Relaxed structures: P63/mmc InSe(0001) on I41/amd TbPO4(100)

6 cells of InSe(0001) on 2 of TbPO4(100), with [1-100] along [010]; the film is strained by +0.0% and −1.3% in the plane and +0.5% along its normal. The learned potential PET-MAD placed the film on the substrate, for up to three pairs of terminations. DFT then relaxed up to 6 Å on each side of the interface, with the rest of the substrate held and the rest of the film rigid, and the same atoms of each slab alone.

The interface (36 In, 96 O, 24 P, 36 Se and 24 Tb atoms), relaxed in r2SCAN+rVV10:
216
Lattice="0 6.8821 0 -12.0798 0 0 0 0 57.6" pbc="T T F"
O -6.562 0 6.647
O -0.522 0 6.647
O -7.031 3.44 6.647
O -0.991 3.44 6.647
P -7.572 0 7.768
P -1.532 0 7.768
O -8.578 1.188 7.757
O -2.538 1.188 7.757
O -11.053 2.253 7.756
O -5.013 2.253 7.756
P -12.059 3.441 7.767
P -6.02 3.441 7.767
O -11.055 4.63 7.753
O -5.015 4.63 7.753
O -8.577 5.694 7.755
O -2.537 5.694 7.755
Tb -10.669 0 7.885
Tb -4.629 0 7.885
Tb -8.964 3.442 7.887
Tb -2.924 3.442 7.887
O -6.915 3.442 9.054
O -0.875 3.442 9.054
O -6.676 6.881 9.054
O -0.636 6.881 9.054
O -9.593 3.443 10.067
O -3.553 3.443 10.067
O -10.039 6.881 10.067
O -3.999 6.881 10.067
P -9.066 0 11.265
Tb -6.057 0.001 11.266
P -3.026 0 11.265
Tb -0.017 0.001 11.266
O -8.111 1.207 11.267
O -2.071 1.207 11.267
O -11.52 2.235 11.268
O -5.48 2.235 11.268
P -10.565 3.442 11.266
Tb -7.534 3.442 11.265
P -4.525 3.442 11.266
Tb -1.494 3.442 11.265
O -11.521 4.648 11.27
O -5.481 4.648 11.27
O -8.109 5.676 11.269
O -2.07 5.676 11.269
O -10.015 0 12.474
O -3.975 0 12.474
O -9.614 3.441 12.474
O -3.574 3.441 12.474
O -6.594 0 13.505
O -0.555 0 13.505
O -6.995 3.441 13.505
O -0.955 3.441 13.505
Tb -10.57 0 14.71
P -7.55 0 14.71
Tb -4.53 0 14.71
P -1.51 0 14.71
O -8.505 1.205 14.71
O -2.465 1.205 14.71
O -11.124 2.236 14.71
O -5.085 2.236 14.71
Tb -9.06 3.441 14.71
P -6.04 3.441 14.71
Tb -3.02 3.441 14.71
P 0 3.441 14.71
O -11.124 4.646 14.71
O -5.085 4.646 14.71
O -8.505 5.677 14.71
O -2.465 5.677 14.71
O -6.594 0 15.915
O -0.555 0 15.915
O -6.995 3.441 15.915
O -0.955 3.441 15.915
O -10.015 0 16.946
O -3.975 0 16.946
O -9.614 3.441 16.946
O -3.574 3.441 16.946
P -9.06 0 18.151
Tb -6.04 0 18.151
P -3.02 0 18.151
Tb 0 0 18.151
O -8.104 1.205 18.151
O -2.064 1.205 18.151
O -11.525 2.236 18.151
O -5.485 2.236 18.151
P -10.57 3.441 18.151
Tb -7.55 3.441 18.151
P -4.53 3.441 18.151
Tb -1.51 3.441 18.151
O -11.525 4.646 18.151
O -5.485 4.646 18.151
O -8.104 5.677 18.151
O -2.064 5.677 18.151
O -10.015 0 19.356
O -3.975 0 19.356
O -9.614 3.441 19.356
O -3.574 3.441 19.356
O -6.594 0 20.387
O -0.555 0 20.387
O -6.995 3.441 20.387
O -0.955 3.441 20.387
Tb -10.555 0 21.593
Tb -4.515 0 21.593
P -1.5 0.004 21.6
O -8.496 1.204 21.607
O -2.455 1.212 21.595
O -11.133 2.237 21.607
O -5.094 2.229 21.595
Tb -9.075 3.441 21.593
P -6.05 3.437 21.6
Tb -3.035 3.441 21.593
P -0.01 3.445 21.6
O -5.094 4.645 21.607
O -11.134 4.652 21.595
O -8.495 5.67 21.595
O -2.456 5.678 21.607
P -7.54 6.878 21.6
O -0.531 0.013 22.804
O -7.019 3.427 22.804
O -0.979 3.454 22.804
O -6.57 6.869 22.804
O -3.905 0.044 23.816
O -3.643 3.398 23.816
O -9.684 3.483 23.816
O -9.945 6.835 23.816
Tb -11.998 0.004 25.005
O -8.03 1.186 25.03
O -11.599 2.25 25.031
Tb -7.63 3.432 25.006
Tb -1.59 3.447 25.005
O -5.56 4.629 25.032
O -1.991 5.693 25.03
Tb -5.958 6.875 25.005
P -9.039 0.008 25.086
P -10.589 3.428 25.087
P -4.549 3.452 25.086
P -3 6.872 25.087
O -2.01 1.189 25.169
O -5.536 2.251 25.166
O -11.577 4.628 25.168
O -8.051 5.69 25.167
O -10.035 0.084 26.221
O -9.593 3.35 26.222
O -3.553 3.53 26.221
O -3.996 6.797 26.222
Se -11.777 1.731 28.584
Se -7.677 1.743 28.577
Se -5.74 5.179 28.585
Se -1.639 5.173 28.575
Se -3.683 1.712 28.665
Se -9.719 5.156 28.665
In -9.726 0.605 29.833
In -3.687 4.044 29.832
In -5.701 0.59 29.907
In -1.671 0.586 29.91
In -11.74 4.029 29.901
In -7.711 4.031 29.915
In -9.724 0.607 32.643
In -3.686 4.048 32.643
In -5.704 0.591 32.68
In -1.668 0.588 32.682
In -11.743 4.031 32.678
In -7.707 4.03 32.684
Se -11.739 1.73 33.948
Se -7.712 1.73 33.948
Se -3.685 1.73 33.948
Se -9.725 5.171 33.948
Se -5.699 5.171 33.948
Se -1.672 5.171 33.948
Se -9.724 0.599 37.089
Se -5.698 0.599 37.089
Se -1.671 0.599 37.089
Se -11.738 4.04 37.089
Se -7.711 4.04 37.089
Se -3.684 4.04 37.089
In -11.738 1.735 38.372
In -7.711 1.735 38.372
In -3.684 1.735 38.372
In -9.724 5.176 38.372
In -5.698 5.176 38.372
In -1.671 5.176 38.372
In -11.74 1.734 41.162
In -7.713 1.734 41.162
In -3.686 1.734 41.162
In -9.726 5.175 41.162
In -5.7 5.175 41.162
In -1.673 5.175 41.162
Se -9.726 0.598 42.444
Se -5.7 0.598 42.444
Se -1.673 0.598 42.444
Se -11.74 4.039 42.444
Se -7.713 4.039 42.444
Se -3.687 4.039 42.444
Se -11.739 1.729 45.586
Se -7.713 1.729 45.586
Se -3.686 1.729 45.586
Se -9.726 5.17 45.586
Se -5.699 5.17 45.586
Se -1.673 5.17 45.586
In -9.726 0.593 46.869
In -5.699 0.593 46.869
In -1.673 0.593 46.869
In -11.739 4.034 46.869
In -7.713 4.034 46.869
In -3.686 4.034 46.869
In -9.721 0.599 49.664
In -5.694 0.599 49.664
In -1.667 0.599 49.664
In -11.734 4.04 49.664
In -7.707 4.04 49.664
In -3.681 4.04 49.664
Se -11.733 1.732 50.947
Se -7.707 1.732 50.947
Se -3.68 1.732 50.947
Se -9.72 5.173 50.947
Se -5.694 5.173 50.947
Se -1.667 5.173 50.947

The strained slab of P63/mmc InSe(0001) alone (36 In and 36 Se atoms), relaxed in r2SCAN+rVV10:
72
Lattice="0 6.8821 0 -12.0798 0 0 0 0 35.84" pbc="T T F"
Se -11.734 1.734 6.742
Se -7.708 1.732 6.742
Se -3.681 1.733 6.742
Se -9.719 5.175 6.742
Se -5.694 5.173 6.741
Se -1.667 5.174 6.743
In -9.721 0.599 8.027
In -5.695 0.596 8.026
In -1.668 0.598 8.026
In -11.733 4.04 8.027
In -7.707 4.038 8.026
In -3.681 4.039 8.026
In -9.726 0.593 10.819
In -5.699 0.593 10.819
In -1.673 0.593 10.819
In -11.739 4.035 10.82
In -7.713 4.034 10.819
In -3.685 4.034 10.819
Se -11.739 1.729 12.1
Se -7.713 1.729 12.1
Se -3.686 1.729 12.1
Se -9.726 5.17 12.1
Se -5.699 5.17 12.1
Se -1.673 5.17 12.1
Se -9.725 0.598 15.241
Se -5.698 0.598 15.241
Se -1.672 0.598 15.241
Se -11.738 4.039 15.241
Se -7.712 4.039 15.241
Se -3.685 4.039 15.241
In -11.738 1.734 16.524
In -7.712 1.734 16.524
In -3.685 1.734 16.524
In -9.725 5.175 16.524
In -5.698 5.175 16.524
In -1.672 5.175 16.524
In -11.74 1.733 19.314
In -7.714 1.733 19.314
In -3.687 1.733 19.314
In -9.727 5.174 19.314
In -5.7 5.174 19.314
In -1.674 5.174 19.314
Se -9.727 0.597 20.596
Se -5.7 0.597 20.596
Se -1.674 0.597 20.596
Se -11.74 4.038 20.596
Se -7.714 4.038 20.596
Se -3.687 4.038 20.596
Se -11.74 1.728 23.738
Se -7.713 1.728 23.738
Se -3.687 1.728 23.738
Se -9.727 5.169 23.738
Se -5.7 5.169 23.738
Se -1.673 5.169 23.738
In -9.727 0.592 25.021
In -5.7 0.592 25.021
In -1.673 0.592 25.021
In -11.74 4.033 25.021
In -7.713 4.033 25.021
In -3.687 4.033 25.021
In -9.721 0.598 27.816
In -5.695 0.598 27.816
In -1.668 0.598 27.816
In -11.734 4.039 27.816
In -7.708 4.039 27.816
In -3.681 4.039 27.816
Se -11.734 1.732 29.099
Se -7.707 1.732 29.099
Se -3.681 1.732 29.099
Se -9.721 5.173 29.099
Se -5.694 5.173 29.099
Se -1.667 5.173 29.099
